Relaxed structures from a DFT study of perovskite CaTiO3 with 2 N for O and 1 O vacancy in 8 formula units; lowest arrangement found, stress-free

They can include metastable forms, forms that only their symmetry keeps from distorting, and reference structures, such as a clean host or a free molecule. Many lattices were held, and may come from another functional. Learned potentials proposed many of the starting structures, and made any amorphous part.

A crystal, started in the perovskite structure (8 Ca, 2 N, 21 O and 8 Ti atoms), loosely relaxed in PBEsol with the lattice free:
39
Lattice="7.6567 -0.008 -0.0446 -0.008 7.6406 0.0184 -0.0445 0.0184 7.6085" pbc="T T T"
Ca 7.559 0.017 0.024
O 2.204 2.236 0.019
O 2.196 5.363 0.012
O 5.511 6.239 0.009
Ca 3.721 0.064 0.193
N 5.36 3.855 1.547
O 1.782 7.594 1.505
O 7.628 5.602 1.584
N 7.605 1.856 1.717
Ti 5.67 2.083 1.811
Ti 5.673 5.581 1.806
Ti 1.778 1.874 1.916
Ti 1.905 5.756 1.904
O 3.958 1.411 2.208
O 3.847 6.055 2.22
O 2.026 3.809 2.289
Ca 3.874 3.81 3.697
Ca 0.063 3.882 3.69
O 5.985 2.301 3.803
O 6.069 5.611 3.751
O 1.618 6.074 3.827
O 1.732 1.547 3.856
Ca 7.596 0.062 3.983
Ca 3.565 7.618 3.96
O 5.524 0.066 5.264
O 3.83 5.46 5.418
O 3.82 2.278 5.464
O 1.554 3.844 5.479
Ti 5.692 1.916 5.638
Ti 1.875 1.926 5.734
Ti 1.852 5.761 5.743
Ti 5.709 5.76 5.668
O 2.245 0.012 5.983
O -0.002 1.648 5.981
O -0.005 6.086 6.003
O 5.975 3.91 6.052
Ca 3.842 3.828 7.296
O 5.455 1.572 7.575
Ca 0.142 3.82 7.555

A crystal, started in the perovskite structure (8 Ca, 2 N, 21 O and 8 Ti atoms), loosely relaxed in PBEsol with the lattice free:
39
Lattice="7.6678 -0.0516 0.0062 -0.0516 7.6528 -0.0121 0.0062 -0.0121 7.5968" pbc="T T T"
O 1.724 1.563 0.015
O 5.951 2.23 0.034
Ca 3.924 3.597 0.045
O 2.074 6.011 0.045
Ca 0.154 7.453 -0.005
Ca 0.178 3.665 0.069
O 5.326 5.622 0.078
O 2.167 3.748 1.634
O 7.589 5.537 1.611
O 3.988 1.317 1.652
Ti 1.812 1.853 1.965
Ti 5.708 1.994 2.021
Ti 5.649 5.502 1.989
Ti 1.873 5.719 1.957
N 7.647 1.846 2.121
N 5.419 3.77 2.329
O 3.802 5.972 2.274
O 1.677 7.543 2.314
Ca 3.68 0.1 3.802
O 6.086 6.014 3.828
Ca 7.626 0.13 3.923
O 5.608 1.397 3.854
O 2.3 2.069 3.851
Ca 7.443 3.846 3.908
Ca 3.621 3.962 3.907
O 1.633 5.267 3.853
O 5.461 3.806 5.436
O 3.809 5.997 5.424
O 0.048 2.203 5.471
O 1.599 7.579 5.468
Ti 1.925 1.899 5.737
Ti 1.824 5.682 5.721
Ti 5.666 5.685 5.715
Ti 5.753 1.792 5.79
O 3.883 1.566 5.978
O -0.022 5.387 6.041
O 6.136 -0.048 6.085
O 2.244 3.769 6.058
Ca 3.781 7.49 7.523

A crystal, started in the perovskite structure (8 Ca, 2 N, 21 O and 8 Ti atoms), loosely relaxed in PBEsol with the lattice free:
39
Lattice="7.651 0.012 -0.0017 0.012 7.6439 -0.0479 -0.0017 -0.0479 7.6163" pbc="T T T"
Ca 7.62 3.775 0.112
O 5.591 0.015 1.476
O 3.784 5.393 1.524
N 1.883 0.01 1.556
Ti 5.743 5.75 1.826
Ti 1.901 5.829 1.768
Ti 2.06 1.926 1.902
Ti 5.553 1.932 1.922
O 1.362 3.666 2.029
O 7.578 5.945 2.046
O 6.033 3.781 2.085
N 3.825 2.095 2.301
Ca 3.811 4.088 3.623
Ca 3.716 0.035 3.749
O 6.213 1.598 3.7
O 2.201 5.923 3.703
O 5.358 6.007 3.683
O 1.552 1.594 3.779
Ca 7.627 3.627 3.834
Ca 0.063 7.444 3.862
O 7.637 5.485 5.241
O 5.427 3.792 5.302
O 2.272 3.776 5.353
O 3.874 1.521 5.504
Ti 1.911 5.643 5.625
Ti 5.735 5.652 5.607
Ti 5.751 1.829 5.655
Ti 1.846 1.878 5.678
O 6.085 7.61 5.835
O 0.02 2.286 5.887
O 1.627 7.595 5.878
O 3.818 5.939 5.954
Ca 3.837 3.858 7.331
Ca 3.758 0.094 7.479
O 1.546 5.361 7.476
O 6.022 5.392 7.479
Ca 7.629 7.275 7.547
O 2.18 2.142 7.561
O 5.61 2.159 7.571

A crystal, started in the perovskite structure (8 Ca, 2 N, 21 O and 8 Ti atoms), relaxed in PBEsol with the lattice free:
39
Lattice="7.6233 -0.0207 -0.0126 -0.0207 7.6521 -0.0498 -0.0125 -0.0496 7.6212" pbc="T T T"
O 1.688 1.563 -0.008
O 2.231 6.012 -0.019
O 5.428 6.152 -0.022
Ca 0.027 7.592 0.028
Ca 0.017 3.684 0.105
N 5.447 3.803 1.491
O 7.599 5.696 1.506
O 2.119 3.775 1.597
O 3.932 1.302 1.725
Ti 5.655 2.022 1.84
Ti 5.686 5.542 1.792
Ti 1.779 1.848 1.942
Ti 1.935 5.749 1.855
N 7.572 1.801 2.153
O 3.845 5.912 2.273
O 1.754 7.562 2.278
Ca 3.747 3.899 3.626
Ca 3.732 0.177 3.729
O 6.072 5.555 3.734
O 5.395 2.146 3.796
O 2.222 2.186 3.834
O 1.588 5.337 3.803
Ca 0.086 7.471 3.886
Ca 7.58 3.613 3.957
O 5.393 -0.048 5.399
O 0.002 1.643 5.371
O 2.151 7.586 5.366
O 3.808 5.322 5.464
Ti 1.875 5.698 5.643
Ti 5.695 5.757 5.641
Ti 1.882 1.896 5.724
Ti 5.69 1.899 5.71
O -0.005 6.052 5.908
O 1.591 3.771 6.038
O 6.028 3.787 5.956
O 3.807 2.1 6.051
Ca 3.794 0.095 7.413
Ca 3.701 3.968 7.426
O 5.996 1.477 7.58

A crystal, started in the perovskite structure (8 Ca, 2 N, 21 O and 8 Ti atoms), relaxed in r2SCAN+rVV10 with the lattice free:
39
Lattice="7.6385 -0.0203 -0.0119 -0.0204 7.6593 -0.0415 -0.0119 -0.0414 7.6326" pbc="T T T"
O 1.703 1.569 -0.007
O 2.228 6.013 -0.012
O 5.448 6.16 -0.016
Ca 0.025 7.606 0.025
Ca 0.022 3.706 0.096
N 5.467 3.811 1.502
O 7.615 5.711 1.525
O 2.115 3.782 1.607
O 3.942 1.32 1.735
Ti 5.672 2.03 1.843
Ti 5.696 5.549 1.804
Ti 1.778 1.849 1.945
Ti 1.935 5.758 1.867
N 7.587 1.798 2.154
O 3.853 5.923 2.272
O 1.764 7.572 2.285
Ca 3.755 3.899 3.648
Ca 3.744 0.169 3.739
O 6.077 5.569 3.746
O 2.217 2.188 3.843
O 5.413 2.154 3.807
O 1.599 5.352 3.815
Ca 0.076 7.483 3.895
Ca 7.596 3.628 3.962
O 5.419 -0.041 5.405
O 0.004 1.653 5.398
O 2.151 7.599 5.387
O 3.817 5.346 5.48
Ti 1.888 1.9 5.731
Ti 5.702 1.896 5.718
Ti 1.879 5.71 5.661
Ti 5.705 5.758 5.664
O -0.003 6.05 5.924
O 3.816 2.106 6.05
O 1.605 3.781 6.044
O 6.033 3.801 5.966
Ca 3.798 0.099 7.436
Ca 3.704 3.965 7.449
O 5.994 1.489 7.592

A crystal, started in the perovskite structure (8 Ca, 2 N, 21 O and 8 Ti atoms), relaxed in LDA with the lattice free:
39
Lattice="7.5443 -0.019 -0.0132 -0.019 7.5718 -0.0579 -0.0132 -0.0576 7.55" pbc="T T T"
O 1.654 1.55 -0.011
O 2.218 5.965 -0.031
O 5.371 6.099 -0.031
Ca 0.034 7.503 0.041
Ca 0.018 3.606 0.112
N 5.384 3.761 1.466
O -0.017 5.639 1.483
O 2.113 3.735 1.566
O 3.869 1.282 1.699
Ti 5.591 1.994 1.822
Ti 5.633 5.487 1.772
Ti 1.915 5.678 1.837
Ti 1.776 1.823 1.922
N 7.49 1.78 2.139
O 3.809 5.855 2.254
O 1.728 7.481 2.258
Ca 3.714 3.864 3.58
Ca 3.693 0.169 3.689
O 6.022 5.489 3.692
O 5.318 2.13 3.756
O 2.203 2.178 3.795
O 1.565 5.272 3.755
Ca 0.087 7.377 3.85
Ca 7.504 3.562 3.923
O 5.321 -0.043 5.341
O -0.005 1.626 5.305
O 2.135 7.514 5.298
O 3.766 5.262 5.4
Ti 5.635 1.842 5.645
Ti 1.861 5.626 5.593
Ti 5.653 5.664 5.595
Ti 1.873 1.867 5.666
O -0.005 6.014 5.844
O 5.973 3.756 5.904
O 3.763 2.088 6.004
O 1.557 3.736 5.984
Ca 3.754 0.089 7.326
Ca 3.668 3.932 7.348
O 5.936 1.447 7.508
